Relaxed structures from a DFT study of these cases:
- a single Rh adatom on bare GaN(10-10)
- a 2-atom Rh cluster on bare GaN(10-10)
- a 3-atom Rh cluster on bare GaN(10-10)
- a 4-atom Rh cluster on bare GaN(10-10)
- a 5-atom Rh cluster on bare GaN(10-10)
- a 6-atom Rh cluster on bare GaN(10-10)

They can include metastable forms and reference structures, such as a clean host or a free molecule. Learned potentials proposed many of the starting structures, and made any amorphous part.

A slab (Ga48N48Rh5, net moment 3 μB), relaxed in rev-vdW-DF2 with the first 48 atoms held:
101
Lattice="10.8451 0 0 -4.9375 9.0948 0 0 0 27.6" pbc="T T F"
N 8.517 0.959 2
N 0.464 2.475 2
N 3.256 3.991 2
N 6.048 5.507 2
N -2.005 7.022 2
N 0.787 8.538 2
Ga 1.319 0.9 2.248
Ga 4.111 2.416 2.248
Ga 6.903 3.932 2.248
Ga -1.15 5.448 2.248
Ga 1.642 6.964 2.248
Ga 4.434 8.479 2.248
Ga 6.825 0.746 2.797
Ga -1.228 2.262 2.797
Ga 1.564 3.778 2.797
Ga 4.356 5.293 2.797
Ga -3.697 6.809 2.797
Ga -0.904 8.325 2.797
N 3.105 0.939 2.882
N 5.898 2.455 2.882
N -2.156 3.97 2.882
N 0.637 5.486 2.882
N 3.429 7.002 2.882
N -4.624 8.518 2.882
N 7.118 0.207 4.729
N -0.935 1.723 4.729
N 1.857 3.238 4.729
N 4.649 4.754 4.729
N -3.404 6.27 4.729
N -0.612 7.786 4.729
Ga -0.011 0.02 4.779
Ga 2.781 1.536 4.779
Ga 5.573 3.052 4.779
Ga -2.48 4.567 4.779
Ga 0.312 6.083 4.779
Ga 3.105 7.599 4.779
N 1.699 0.199 5.649
Ga 8.215 1.514 5.622
N 4.491 1.715 5.649
Ga 0.162 3.03 5.622
N 7.284 3.231 5.649
Ga 2.955 4.546 5.622
N -0.77 4.747 5.649
Ga 5.747 6.062 5.622
N 2.023 6.263 5.649
Ga -2.306 7.578 5.622
N 4.815 7.778 5.649
Ga 0.486 9.093 5.622
Ga 1.398 0.769 7.514
N 8.508 0.954 7.478
Ga 4.181 2.272 7.539
N 0.473 2.48 7.478
Ga 6.962 3.788 7.502
N 3.247 3.997 7.526
Ga -1.062 5.32 7.502
N 6.039 5.505 7.487
Ga 1.725 6.826 7.539
N -1.998 7.03 7.487
Ga 4.501 8.341 7.514
N 0.787 8.549 7.526
Ga 6.846 0.77 8.45
Ga -1.23 2.266 8.39
Ga 1.533 3.773 8.45
N -2.16 3.979 8.36
Ga 4.359 5.326 8.436
Ga -3.709 6.833 8.397
Ga -0.933 8.34 8.437
N -4.633 8.535 8.408
N 3.072 0.963 8.482
N 5.891 2.478 8.459
N 0.621 5.505 8.459
N 3.427 7.043 8.482
N -0.907 1.671 10.175
Ga -2.473 4.555 10.179
N -3.403 6.269 10.211
Ga 5.543 3.011 10.348
N 4.656 4.749 10.326
Ga 0.363 6.087 10.348
N -0.611 7.777 10.326
Ga -4.914 9.051 10.271
N 7.183 0.223 10.37
Ga 2.798 1.494 10.402
N 1.808 3.192 10.37
Ga 3.13 7.562 10.402
Ga 5.379 0.129 10.984
Ga 2.869 4.654 10.984
N 7.311 3.243 11.154
N -0.795 4.731 11.154
N 1.711 0.106 11.312
N 4.486 1.715 11.258
N 2.026 6.266 11.258
N 4.887 7.718 11.312
Ga 8.345 1.539 11.352
Ga 0.071 2.935 11.352
Ga 5.86 5.961 11.355
Ga -2.283 7.428 11.356
Rh 7.139 4.28 12.805
Rh -1.571 5.439 12.805
Rh 0.828 0.947 12.91
Rh 4.663 8.916 12.91
Rh -1.29 2.375 13.386

A slab (Ga48N48Rh5, net moment 5 μB), relaxed in PBEsol with the first 48 atoms held:
101
Lattice="10.8451 0 0 -4.9375 9.0948 0 0 0 27.6" pbc="T T F"
N 8.517 0.959 2
N 0.464 2.475 2
N 3.256 3.991 2
N 6.048 5.507 2
N -2.005 7.022 2
N 0.787 8.538 2
Ga 1.319 0.9 2.248
Ga 4.111 2.416 2.248
Ga 6.903 3.932 2.248
Ga -1.15 5.448 2.248
Ga 1.642 6.964 2.248
Ga 4.434 8.479 2.248
Ga 6.825 0.746 2.797
Ga -1.228 2.262 2.797
Ga 1.564 3.778 2.797
Ga 4.356 5.293 2.797
Ga -3.697 6.809 2.797
Ga -0.904 8.325 2.797
N 3.105 0.939 2.882
N 5.898 2.455 2.882
N -2.156 3.97 2.882
N 0.637 5.486 2.882
N 3.429 7.002 2.882
N -4.624 8.518 2.882
N 7.118 0.207 4.729
N -0.935 1.723 4.729
N 1.857 3.238 4.729
N 4.649 4.754 4.729
N -3.404 6.27 4.729
N -0.612 7.786 4.729
Ga -0.011 0.02 4.779
Ga 2.781 1.536 4.779
Ga 5.573 3.052 4.779
Ga -2.48 4.567 4.779
Ga 0.312 6.083 4.779
Ga 3.105 7.599 4.779
N 1.699 0.199 5.649
Ga 8.215 1.514 5.622
N 4.491 1.715 5.649
Ga 0.162 3.03 5.622
N 7.284 3.231 5.649
Ga 2.955 4.546 5.622
N -0.77 4.747 5.649
Ga 5.747 6.062 5.622
N 2.023 6.263 5.649
Ga -2.306 7.578 5.622
N 4.815 7.778 5.649
Ga 0.486 9.093 5.622
N 0.455 2.467 7.449
N 3.267 3.994 7.449
Ga 1.397 0.761 7.509
N 8.512 0.952 7.479
Ga 4.185 2.275 7.51
Ga 6.986 3.788 7.523
Ga -1.073 5.307 7.518
N 6.056 5.507 7.48
Ga 1.718 6.822 7.518
N -2.002 7.021 7.491
Ga 4.51 8.331 7.523
N 0.787 8.535 7.491
Ga 1.535 3.832 8.3
Ga 6.816 0.758 8.372
N 3.106 0.938 8.424
Ga -1.24 2.297 8.351
N 5.883 2.461 8.425
N -2.164 4.008 8.441
Ga 4.333 5.322 8.353
N 0.608 5.539 8.441
Ga -3.702 6.824 8.372
N 3.401 7.03 8.443
Ga -0.908 8.332 8.378
N -4.622 8.534 8.424
N 1.869 3.217 10.043
N 9.9 1.668 10.178
N 4.7 4.733 10.183
N 7.108 0.169 10.3
Ga 2.773 1.551 10.292
Ga 5.631 3.053 10.325
N -3.366 6.256 10.298
N -0.605 7.773 10.324
Ga 5.863 9.067 10.321
Ga -2.418 4.52 10.392
Ga 0.357 6.001 10.398
Ga 3.109 7.522 10.394
Ga 8.159 1.651 10.894
Ga 5.663 6.185 10.893
Ga 5.335 0.161 10.965
Ga 0.226 2.969 11.02
Ga 2.971 4.46 11.024
Ga -2.396 7.739 10.963
N 1.652 0.257 11.245
N 4.467 1.785 11.249
N 7.297 3.226 11.18
N -0.724 4.681 11.24
N 2.051 6.189 11.241
N 4.811 7.765 11.18
Rh 1.314 1.668 12.836
Rh 3.453 2.831 12.84
Rh 0.022 3.961 13.161
Rh 2.229 5.157 13.165
Rh 1.814 3.289 14.688

A slab (Ga48N48Rh5, net moment 5 μB), relaxed in rev-vdW-DF2 with the first 48 atoms held:
101
Lattice="10.8451 0 0 -4.9375 9.0948 0 0 0 27.6" pbc="T T F"
N 8.517 0.959 2
N 0.464 2.475 2
N 3.256 3.991 2
N 6.048 5.507 2
N -2.005 7.022 2
N 0.787 8.538 2
Ga 1.319 0.9 2.248
Ga 4.111 2.416 2.248
Ga 6.903 3.932 2.248
Ga -1.15 5.448 2.248
Ga 1.642 6.964 2.248
Ga 4.434 8.479 2.248
Ga 6.825 0.746 2.797
Ga -1.228 2.262 2.797
Ga 1.564 3.778 2.797
Ga 4.356 5.293 2.797
Ga -3.697 6.809 2.797
Ga -0.904 8.325 2.797
N 3.105 0.939 2.882
N 5.898 2.455 2.882
N -2.156 3.97 2.882
N 0.637 5.486 2.882
N 3.429 7.002 2.882
N -4.624 8.518 2.882
N 7.118 0.207 4.729
N -0.935 1.723 4.729
N 1.857 3.238 4.729
N 4.649 4.754 4.729
N -3.404 6.27 4.729
N -0.612 7.786 4.729
Ga -0.011 0.02 4.779
Ga 2.781 1.536 4.779
Ga 5.573 3.052 4.779
Ga -2.48 4.567 4.779
Ga 0.312 6.083 4.779
Ga 3.105 7.599 4.779
N 1.699 0.199 5.649
Ga 8.215 1.514 5.622
N 4.491 1.715 5.649
Ga 0.162 3.03 5.622
N 7.284 3.231 5.649
Ga 2.955 4.546 5.622
N -0.77 4.747 5.649
Ga 5.747 6.062 5.622
N 2.023 6.263 5.649
Ga -2.306 7.578 5.622
N 4.815 7.778 5.649
Ga 0.486 9.093 5.622
Ga 1.396 0.758 7.525
N 8.512 0.954 7.495
Ga 4.189 2.274 7.526
N 0.456 2.47 7.466
Ga 6.987 3.786 7.541
N 3.265 3.995 7.466
Ga -1.072 5.303 7.537
N 6.054 5.508 7.496
Ga 1.721 6.819 7.537
N -2.003 7.021 7.506
Ga 4.51 8.329 7.541
N 0.787 8.536 7.506
Ga 1.539 3.825 8.344
Ga 6.818 0.756 8.407
Ga -1.238 2.293 8.388
Ga 4.335 5.318 8.392
Ga -3.701 6.82 8.406
Ga -0.906 8.328 8.41
N 3.106 0.938 8.451
N 5.883 2.463 8.463
N -2.166 4.008 8.478
N 0.609 5.537 8.475
N 3.402 7.03 8.48
N -4.622 8.534 8.458
N 1.871 3.216 10.104
N 9.902 1.673 10.229
N 4.695 4.732 10.236
N 7.109 0.171 10.347
Ga 2.78 1.542 10.325
N -3.37 6.256 10.346
Ga 5.634 3.049 10.378
Ga -2.42 4.519 10.444
Ga 0.357 6.003 10.444
Ga 3.111 7.523 10.447
N -0.605 7.774 10.368
Ga 5.869 9.066 10.368
Ga 8.167 1.644 10.986
Ga 5.664 6.176 10.986
Ga 5.343 0.15 11.055
Ga 0.227 2.968 11.102
Ga 2.971 4.459 11.11
Ga -2.39 7.725 11.052
N 4.814 7.772 11.25
N 1.659 0.261 11.307
N 4.461 1.785 11.313
N 7.296 3.229 11.264
N -0.726 4.688 11.301
N 2.047 6.194 11.307
Rh 1.306 1.658 12.941
Rh 3.462 2.83 12.947
Rh -0.004 3.971 13.263
Rh 2.23 5.18 13.271
Rh 1.802 3.3 14.814

A slab (Ga48N48Rh6, net moment 4 μB), relaxed in r2SCAN+rVV10 with the first 48 atoms held:
102
Lattice="10.8451 0 0 -4.9375 9.0948 0 0 0 27.6" pbc="T T F"
N 8.517 0.959 2
N 0.464 2.475 2
N 3.256 3.991 2
N 6.048 5.507 2
N -2.005 7.022 2
N 0.787 8.538 2
Ga 1.319 0.9 2.248
Ga 4.111 2.416 2.248
Ga 6.903 3.932 2.248
Ga -1.15 5.448 2.248
Ga 1.642 6.964 2.248
Ga 4.434 8.479 2.248
Ga 6.825 0.746 2.797
Ga -1.228 2.262 2.797
Ga 1.564 3.778 2.797
Ga 4.356 5.293 2.797
Ga -3.697 6.809 2.797
Ga -0.904 8.325 2.797
N 3.105 0.939 2.882
N 5.898 2.455 2.882
N -2.156 3.97 2.882
N 0.637 5.486 2.882
N 3.429 7.002 2.882
N -4.624 8.518 2.882
N 7.118 0.207 4.729
N -0.935 1.723 4.729
N 1.857 3.238 4.729
N 4.649 4.754 4.729
N -3.404 6.27 4.729
N -0.612 7.786 4.729
Ga -0.011 0.02 4.779
Ga 2.781 1.536 4.779
Ga 5.573 3.052 4.779
Ga -2.48 4.567 4.779
Ga 0.312 6.083 4.779
Ga 3.105 7.599 4.779
N 1.699 0.199 5.649
Ga 8.215 1.514 5.622
N 4.491 1.715 5.649
Ga 0.162 3.03 5.622
N 7.284 3.231 5.649
Ga 2.955 4.546 5.622
N -0.77 4.747 5.649
Ga 5.747 6.062 5.622
N 2.023 6.263 5.649
Ga -2.306 7.578 5.622
N 4.815 7.778 5.649
Ga 0.486 9.093 5.622
Ga 1.405 0.768 7.511
N 8.515 0.965 7.477
Ga 4.181 2.282 7.501
N 0.46 2.479 7.499
Ga 6.978 3.8 7.501
N 3.253 3.987 7.467
Ga -1.086 5.303 7.512
N 6.053 5.507 7.466
Ga 1.698 6.823 7.475
N -2.007 7.028 7.499
Ga 4.522 8.357 7.475
N 0.783 8.542 7.477
N 3.424 7.01 8.3
Ga 6.801 0.79 8.374
N 3.104 0.977 8.435
Ga 9.584 2.283 8.393
N 5.88 2.486 8.398
Ga 1.576 3.801 8.39
N 8.658 3.991 8.435
Ga 4.353 5.301 8.366
N 0.626 5.505 8.398
Ga 7.123 6.812 8.391
Ga -0.904 8.364 8.393
N -4.634 8.537 8.397
Ga 3.091 7.624 10.081
N 7.107 0.228 10.188
N 4.674 4.709 10.171
Ga 0.042 0.039 10.265
Ga 2.813 1.485 10.349
N -0.928 1.719 10.268
Ga 5.611 2.98 10.275
N 1.914 3.228 10.278
Ga 8.39 4.513 10.349
Ga 0.268 6.049 10.266
N 7.418 6.217 10.278
N -0.613 7.778 10.268
Ga 0.123 3.166 10.892
Ga -2.398 7.685 10.892
N 2.044 6.295 10.974
N 4.777 7.777 10.973
N 1.697 0.187 11.158
N 4.543 1.643 11.244
N 7.314 3.149 11.245
Ga 3.013 4.59 11.179
N -0.758 4.741 11.158
Ga 5.68 6.037 11.179
Ga 8.251 1.396 11.277
Ga 0.567 8.997 11.278
Rh 1.955 7.197 12.708
Rh 4.067 8.342 12.706
Rh 4.35 2.841 12.918
Rh 6.415 3.964 12.918
Rh 3.196 4.895 13.557
Rh 5.316 6.05 13.556

A slab (Ga48N48Rh6, net moment 4 μB), relaxed in r2SCAN+rVV10 with the first 48 atoms held:
102
Lattice="10.8451 0 0 -4.9375 9.0948 0 0 0 27.6" pbc="T T F"
N 8.517 0.959 2
N 0.464 2.475 2
N 3.256 3.991 2
N 6.048 5.507 2
N -2.005 7.022 2
N 0.787 8.538 2
Ga 1.319 0.9 2.248
Ga 4.111 2.416 2.248
Ga 6.903 3.932 2.248
Ga -1.15 5.448 2.248
Ga 1.642 6.964 2.248
Ga 4.434 8.479 2.248
Ga 6.825 0.746 2.797
Ga -1.228 2.262 2.797
Ga 1.564 3.778 2.797
Ga 4.356 5.293 2.797
Ga -3.697 6.809 2.797
Ga -0.904 8.325 2.797
N 3.105 0.939 2.882
N 5.898 2.455 2.882
N -2.156 3.97 2.882
N 0.637 5.486 2.882
N 3.429 7.002 2.882
N -4.624 8.518 2.882
N 7.118 0.207 4.729
N -0.935 1.723 4.729
N 1.857 3.238 4.729
N 4.649 4.754 4.729
N -3.404 6.27 4.729
N -0.612 7.786 4.729
Ga -0.011 0.02 4.779
Ga 2.781 1.536 4.779
Ga 5.573 3.052 4.779
Ga -2.48 4.567 4.779
Ga 0.312 6.083 4.779
Ga 3.105 7.599 4.779
N 1.699 0.199 5.649
Ga 8.215 1.514 5.622
N 4.491 1.715 5.649
Ga 0.162 3.03 5.622
N 7.284 3.231 5.649
Ga 2.955 4.546 5.622
N -0.77 4.747 5.649
Ga 5.747 6.062 5.622
N 2.023 6.263 5.649
Ga -2.306 7.578 5.622
N 4.815 7.778 5.649
Ga 0.486 9.093 5.622
Ga 1.394 0.768 7.5
N 8.512 0.955 7.466
Ga 4.176 2.272 7.512
N 0.469 2.476 7.465
Ga 6.957 3.793 7.475
N 3.255 3.997 7.5
Ga -1.063 5.326 7.475
N 6.044 5.511 7.477
Ga 1.728 6.83 7.512
N -2.007 7.028 7.477
Ga 4.504 8.345 7.5
N 0.783 8.542 7.5
N -2.162 3.982 8.3
Ga 6.837 0.769 8.392
N 3.075 0.958 8.434
Ga -1.235 2.274 8.36
N 5.888 2.474 8.4
Ga 1.538 3.781 8.391
Ga 4.359 5.331 8.395
N 0.625 5.505 8.4
Ga -3.718 6.849 8.378
N 3.429 7.038 8.434
Ga -0.938 8.343 8.395
N -4.64 8.546 8.398
Ga -2.485 4.578 10.09
N -0.914 1.684 10.158
N -3.41 6.282 10.192
N 7.169 0.193 10.278
Ga 2.809 1.484 10.344
Ga 5.536 3.012 10.271
N 1.841 3.188 10.277
N 4.657 4.747 10.272
Ga 0.366 6.093 10.271
Ga 3.133 7.547 10.345
N -0.609 7.775 10.272
Ga -4.915 9.051 10.267
Ga 5.38 0.129 10.893
Ga 2.87 4.653 10.893
N 7.316 3.239 10.983
N -0.794 4.723 10.983
N 1.725 0.124 11.248
Ga 8.288 1.53 11.195
N 4.503 1.707 11.158
Ga 0.111 2.977 11.193
N 2.023 6.248 11.16
N 4.864 7.714 11.248
Ga 5.834 5.967 11.287
Ga -2.275 7.456 11.284
Rh 7.227 4.146 12.717
Rh -1.507 5.293 12.716
Rh 0.799 1.032 12.827
Rh 4.606 8.985 12.826
Rh 8.421 1.967 13.633
Rh -0.333 3.105 13.631

A slab (Ga48N48Rh6, net moment 4 μB), relaxed in r2SCAN+rVV10 with the first 48 atoms held:
102
Lattice="10.8451 0 0 -4.9375 9.0948 0 0 0 27.6" pbc="T T F"
N 8.517 0.959 2
N 0.464 2.475 2
N 3.256 3.991 2
N 6.048 5.507 2
N -2.005 7.022 2
N 0.787 8.538 2
Ga 1.319 0.9 2.248
Ga 4.111 2.416 2.248
Ga 6.903 3.932 2.248
Ga -1.15 5.448 2.248
Ga 1.642 6.964 2.248
Ga 4.434 8.479 2.248
Ga 6.825 0.746 2.797
Ga -1.228 2.262 2.797
Ga 1.564 3.778 2.797
Ga 4.356 5.293 2.797
Ga -3.697 6.809 2.797
Ga -0.904 8.325 2.797
N 3.105 0.939 2.882
N 5.898 2.455 2.882
N -2.156 3.97 2.882
N 0.637 5.486 2.882
N 3.429 7.002 2.882
N -4.624 8.518 2.882
N 7.118 0.207 4.729
N -0.935 1.723 4.729
N 1.857 3.238 4.729
N 4.649 4.754 4.729
N -3.404 6.27 4.729
N -0.612 7.786 4.729
Ga -0.011 0.02 4.779
Ga 2.781 1.536 4.779
Ga 5.573 3.052 4.779
Ga -2.48 4.567 4.779
Ga 0.312 6.083 4.779
Ga 3.105 7.599 4.779
N 1.699 0.199 5.649
Ga 8.215 1.514 5.622
N 4.491 1.715 5.649
Ga 0.162 3.03 5.622
N 7.284 3.231 5.649
Ga 2.955 4.546 5.622
N -0.77 4.747 5.649
Ga 5.747 6.062 5.622
N 2.023 6.263 5.649
Ga -2.306 7.578 5.622
N 4.815 7.778 5.649
Ga 0.486 9.093 5.622
Ga 1.396 0.769 7.5
N 8.524 0.963 7.474
Ga 4.185 2.284 7.498
N 0.457 2.483 7.495
Ga 6.982 3.803 7.497
N 3.252 3.989 7.467
Ga -1.075 5.298 7.525
N 6.051 5.508 7.462
Ga 1.701 6.823 7.488
N -2.015 7.013 7.496
Ga 4.52 8.349 7.485
N 0.783 8.542 7.479
N 3.411 7.027 8.338
Ga 6.827 0.782 8.361
N 3.104 0.962 8.41
Ga 9.584 2.281 8.402
N 5.892 2.476 8.39
Ga 1.568 3.813 8.386
N 8.659 3.991 8.435
Ga 4.344 5.322 8.359
N 0.63 5.521 8.434
Ga 7.114 6.806 8.403
Ga -0.919 8.341 8.355
N -4.631 8.536 8.389
N 4.679 4.753 10.144
N 7.121 0.191 10.203
Ga 5.624 3.053 10.245
Ga 3.112 7.566 10.172
Ga 0.044 0.032 10.259
Ga 2.761 1.5 10.296
N 9.899 1.704 10.265
N 1.878 3.222 10.253
N 7.426 6.217 10.284
N -0.601 7.749 10.279
Ga -2.451 4.515 10.352
Ga 0.322 6.022 10.351
Ga 5.388 0.091 10.902
Ga 0.098 3.148 10.895
Ga -2.405 7.681 10.897
N 4.832 7.768 10.998
N 1.706 0.191 11.144
N 2.088 6.219 11.094
N 4.497 1.702 11.153
N 7.313 3.152 11.243
Ga 3.053 4.499 11.185
N -0.764 4.729 11.173
Ga 5.7 6.011 11.26
Ga 8.249 1.385 11.362
Rh 4.218 8.478 12.718
Rh 4.186 2.969 12.762
Rh 6.296 4.008 12.789
Rh 2.775 6.545 12.952
Rh 5.218 6.048 13.72
Rh 3.158 4.565 14.183

A slab (Ga48N48Rh6, net moment 3.9 μB), relaxed in PBEsol with the first 48 atoms held:
102
Lattice="10.8451 0 0 -4.9375 9.0948 0 0 0 27.6" pbc="T T F"
N 8.517 0.959 2
N 0.464 2.475 2
N 3.256 3.991 2
N 6.048 5.507 2
N -2.005 7.022 2
N 0.787 8.538 2
Ga 1.319 0.9 2.248
Ga 4.111 2.416 2.248
Ga 6.903 3.932 2.248
Ga -1.15 5.448 2.248
Ga 1.642 6.964 2.248
Ga 4.434 8.479 2.248
Ga 6.825 0.746 2.797
Ga -1.228 2.262 2.797
Ga 1.564 3.778 2.797
Ga 4.356 5.293 2.797
Ga -3.697 6.809 2.797
Ga -0.904 8.325 2.797
N 3.105 0.939 2.882
N 5.898 2.455 2.882
N -2.156 3.97 2.882
N 0.637 5.486 2.882
N 3.429 7.002 2.882
N -4.624 8.518 2.882
N 7.118 0.207 4.729
N -0.935 1.723 4.729
N 1.857 3.238 4.729
N 4.649 4.754 4.729
N -3.404 6.27 4.729
N -0.612 7.786 4.729
Ga -0.011 0.02 4.779
Ga 2.781 1.536 4.779
Ga 5.573 3.052 4.779
Ga -2.48 4.567 4.779
Ga 0.312 6.083 4.779
Ga 3.105 7.599 4.779
N 1.699 0.199 5.649
Ga 8.215 1.514 5.622
N 4.491 1.715 5.649
Ga 0.162 3.03 5.622
N 7.284 3.231 5.649
Ga 2.955 4.546 5.622
N -0.77 4.747 5.649
Ga 5.747 6.062 5.622
N 2.023 6.263 5.649
Ga -2.306 7.578 5.622
N 4.815 7.778 5.649
Ga 0.486 9.093 5.622
Ga 1.392 0.767 7.506
N 8.512 0.955 7.466
Ga 4.174 2.27 7.518
N 0.47 2.476 7.466
Ga 6.955 3.793 7.477
N 3.255 3.997 7.503
Ga -1.062 5.328 7.477
N 6.044 5.513 7.481
Ga 1.73 6.83 7.518
N -2.008 7.029 7.481
Ga 4.506 8.345 7.506
N 0.783 8.542 7.503
N -2.163 3.984 8.302
Ga 6.838 0.768 8.399
N 3.071 0.957 8.446
Ga -1.236 2.276 8.361
N 5.888 2.474 8.405
Ga 1.538 3.779 8.398
Ga 4.36 5.331 8.403
N 0.626 5.505 8.405
Ga -3.718 6.848 8.389
N 3.432 7.041 8.446
Ga -0.938 8.343 8.403
N -4.639 8.546 8.412
Ga -2.489 4.585 10.092
N -0.914 1.684 10.156
N -3.413 6.286 10.213
N 7.173 0.193 10.286
Ga 5.529 3.011 10.277
N 1.838 3.185 10.287
N 4.659 4.747 10.281
Ga 0.37 6.098 10.277
N -0.611 7.774 10.282
Ga -4.912 9.048 10.289
Ga 2.805 1.48 10.36
Ga 3.138 7.549 10.361
Ga 5.38 0.131 10.893
Ga 2.867 4.655 10.893
N 7.315 3.235 10.981
N -0.79 4.723 10.982
Ga 8.291 1.536 11.203
N 4.5 1.707 11.172
Ga 0.103 2.978 11.203
N 2.025 6.25 11.172
N 1.733 0.121 11.299
Ga 5.83 5.963 11.315
Ga -2.269 7.454 11.314
N 4.862 7.707 11.299
Rh 7.266 4.097 12.72
Rh -1.488 5.232 12.72
Rh 0.728 1.047 12.815
Rh 4.633 9.054 12.815
Rh 8.406 2.031 13.654
Rh -0.376 3.152 13.654

A slab (Ga48N48Rh6, net moment 2.2 μB), relaxed in rev-vdW-DF2 with the first 48 atoms held:
102
Lattice="10.8451 0 0 -4.9375 9.0948 0 0 0 27.6" pbc="T T F"
N 8.517 0.959 2
N 0.464 2.475 2
N 3.256 3.991 2
N 6.048 5.507 2
N -2.005 7.022 2
N 0.787 8.538 2
Ga 1.319 0.9 2.248
Ga 4.111 2.416 2.248
Ga 6.903 3.932 2.248
Ga -1.15 5.448 2.248
Ga 1.642 6.964 2.248
Ga 4.434 8.479 2.248
Ga 6.825 0.746 2.797
Ga -1.228 2.262 2.797
Ga 1.564 3.778 2.797
Ga 4.356 5.293 2.797
Ga -3.697 6.809 2.797
Ga -0.904 8.325 2.797
N 3.105 0.939 2.882
N 5.898 2.455 2.882
N -2.156 3.97 2.882
N 0.637 5.486 2.882
N 3.429 7.002 2.882
N -4.624 8.518 2.882
N 7.118 0.207 4.729
N -0.935 1.723 4.729
N 1.857 3.238 4.729
N 4.649 4.754 4.729
N -3.404 6.27 4.729
N -0.612 7.786 4.729
Ga -0.011 0.02 4.779
Ga 2.781 1.536 4.779
Ga 5.573 3.052 4.779
Ga -2.48 4.567 4.779
Ga 0.312 6.083 4.779
Ga 3.105 7.599 4.779
N 1.699 0.199 5.649
Ga 8.215 1.514 5.622
N 4.491 1.715 5.649
Ga 0.162 3.03 5.622
N 7.284 3.231 5.649
Ga 2.955 4.546 5.622
N -0.77 4.747 5.649
Ga 5.747 6.062 5.622
N 2.023 6.263 5.649
Ga -2.306 7.578 5.622
N 4.815 7.778 5.649
Ga 0.486 9.093 5.622
Ga 1.396 0.764 7.523
N 8.512 0.955 7.48
Ga 4.177 2.268 7.537
N 0.47 2.477 7.48
Ga 6.957 3.791 7.494
N 3.255 3.998 7.518
Ga -1.061 5.325 7.494
N 6.044 5.514 7.495
Ga 1.73 6.827 7.537
N -2.009 7.03 7.495
Ga 4.507 8.34 7.523
N 0.782 8.543 7.518
N -2.163 3.984 8.34
Ga 6.839 0.763 8.433
Ga -1.232 2.27 8.396
N 5.89 2.476 8.445
Ga 1.542 3.775 8.433
Ga 4.362 5.326 8.438
N 0.623 5.504 8.445
Ga -3.714 6.841 8.426
Ga -0.935 8.338 8.438
N -4.639 8.545 8.444
N 3.074 0.959 8.483
N 3.429 7.039 8.483
Ga -2.484 4.576 10.14
N -0.917 1.689 10.203
N 7.169 0.195 10.331
Ga 5.537 3.01 10.33
N 1.839 3.189 10.331
N 4.664 4.75 10.33
Ga 0.367 6.091 10.33
N -3.41 6.281 10.258
N -0.616 7.771 10.33
Ga -4.914 9.051 10.33
Ga 2.806 1.479 10.411
Ga 3.139 7.548 10.411
Ga 5.38 0.121 10.98
Ga 2.875 4.649 10.979
N 7.327 3.231 11.073
N -0.793 4.71 11.073
Ga 8.301 1.517 11.286
N 4.501 1.712 11.251
Ga 0.114 2.96 11.286
N 2.02 6.253 11.251
N 1.723 0.124 11.364
Ga 5.837 5.965 11.395
Ga -2.274 7.449 11.395
N 4.864 7.717 11.364
Rh 7.253 4.108 12.821
Rh -1.489 5.25 12.82
Rh 0.741 1.085 12.883
Rh 4.593 9.064 12.883
Rh 8.411 2.026 13.811
Rh -0.373 3.144 13.811

A slab (Ga48N48Rh6, net moment 4 μB), relaxed in PBEsol with the first 48 atoms held:
102
Lattice="10.8451 0 0 -4.9375 9.0948 0 0 0 27.6" pbc="T T F"
N 8.517 0.959 2
N 0.464 2.475 2
N 3.256 3.991 2
N 6.048 5.507 2
N -2.005 7.022 2
N 0.787 8.538 2
Ga 1.319 0.9 2.248
Ga 4.111 2.416 2.248
Ga 6.903 3.932 2.248
Ga -1.15 5.448 2.248
Ga 1.642 6.964 2.248
Ga 4.434 8.479 2.248
Ga 6.825 0.746 2.797
Ga -1.228 2.262 2.797
Ga 1.564 3.778 2.797
Ga 4.356 5.293 2.797
Ga -3.697 6.809 2.797
Ga -0.904 8.325 2.797
N 3.105 0.939 2.882
N 5.898 2.455 2.882
N -2.156 3.97 2.882
N 0.637 5.486 2.882
N 3.429 7.002 2.882
N -4.624 8.518 2.882
N 7.118 0.207 4.729
N -0.935 1.723 4.729
N 1.857 3.238 4.729
N 4.649 4.754 4.729
N -3.404 6.27 4.729
N -0.612 7.786 4.729
Ga -0.011 0.02 4.779
Ga 2.781 1.536 4.779
Ga 5.573 3.052 4.779
Ga -2.48 4.567 4.779
Ga 0.312 6.083 4.779
Ga 3.105 7.599 4.779
N 1.699 0.199 5.649
Ga 8.215 1.514 5.622
N 4.491 1.715 5.649
Ga 0.162 3.03 5.622
N 7.284 3.231 5.649
Ga 2.955 4.546 5.622
N -0.77 4.747 5.649
Ga 5.747 6.062 5.622
N 2.023 6.263 5.649
Ga -2.306 7.578 5.622
N 4.815 7.778 5.649
Ga 0.486 9.093 5.622
Ga 1.396 0.768 7.506
N 8.523 0.963 7.477
Ga 4.187 2.284 7.503
N 0.457 2.482 7.498
Ga 6.981 3.802 7.502
N 3.252 3.988 7.467
Ga -1.076 5.297 7.531
N 6.051 5.508 7.463
Ga 1.7 6.824 7.491
N -2.014 7.013 7.498
Ga 4.519 8.351 7.489
N 0.784 8.543 7.482
N 3.41 7.028 8.347
Ga 6.828 0.781 8.371
N 3.107 0.962 8.418
Ga 9.584 2.28 8.409
N 5.893 2.476 8.405
Ga 1.568 3.812 8.391
N 8.657 3.99 8.446
Ga 4.343 5.323 8.358
N 0.631 5.521 8.442
Ga 7.115 6.805 8.409
Ga -0.917 8.34 8.362
N -4.632 8.535 8.399
N 4.68 4.752 10.141
N 7.123 0.191 10.216
Ga 3.108 7.564 10.187
Ga 0.047 0.037 10.27
Ga 2.762 1.499 10.305
N 9.896 1.703 10.274
Ga 5.627 3.055 10.267
N 1.88 3.222 10.258
N 7.426 6.214 10.29
N -0.6 7.747 10.286
Ga 8.393 4.511 10.366
Ga 0.32 6.019 10.361
Ga 5.39 0.087 10.921
Ga 0.096 3.15 10.896
Ga -2.407 7.683 10.896
N 4.837 7.766 11.014
N 2.085 6.214 11.116
N 1.708 0.193 11.159
N 4.495 1.699 11.191
Ga 3.06 4.491 11.191
N -0.766 4.73 11.192
N 7.318 3.152 11.293
Ga 5.698 6.007 11.266
Ga 8.258 1.372 11.396
Rh 4.214 8.435 12.726
Rh 4.198 2.971 12.756
Rh 6.276 4.048 12.776
Rh 2.818 6.495 12.949
Rh 5.195 6.042 13.748
Rh 3.175 4.528 14.203
